Relaxed structures from a DFT study of gaseous ZnCl(OEt); name: chloro(ethoxo)zinc

They can include metastable forms and fragments. An ion may have rearranged or come apart. Learned potentials proposed many of the starting structures.

The neutral form of ZnCl(OEt) (2 C, 1 Cl, 5 H, 1 O and 1 Zn atoms, singlet), relaxed in ωB97X-D3(BJ):
10
pbc="F F F"
Zn -1.755 0.396 0.944
Cl -2.457 0.985 2.818
C 1.042 -0.05 0.095
C 0.071 -0.303 -1.048
O -1.278 -0.106 -0.685
H 2.08 -0.209 -0.212
H 0.838 -0.729 0.932
H 0.959 0.985 0.45
H 0.191 -1.333 -1.408
H 0.311 0.365 -1.886

The cation of ZnCl(OEt) (2 C, 1 Cl, 5 H, 1 O and 1 Zn atoms, charge +1, doublet), relaxed in ωB97X-D3(BJ):
10
pbc="F F F"
Zn -1.839 1.131 -0.139
Cl -2.675 2.819 0.654
C 0.984 -0.063 0.471
C 0.206 -0.873 -0.53
O -1.036 -0.433 -0.86
H 1.96 -0.516 0.652
H 0.458 -0.021 1.431
H 1.157 0.953 0.099
H 0.067 -1.954 -0.267
H 0.72 -1.043 -1.511

The anion of ZnCl(OEt) (2 C, 1 Cl, 5 H, 1 O and 1 Zn atoms, charge -1, doublet), relaxed in ωB97X-D3(BJ):
10
pbc="F F F"
Zn -2.279 1.031 0.049
Cl -2.445 -0.388 1.86
C 1.118 0.138 0.285
C 0.091 -0.333 -0.746
O -0.809 0.669 -1.095
H 1.855 -0.646 0.504
H 0.609 0.402 1.217
H 1.643 1.023 -0.087
H -0.414 -1.225 -0.336
H 0.632 -0.67 -1.651
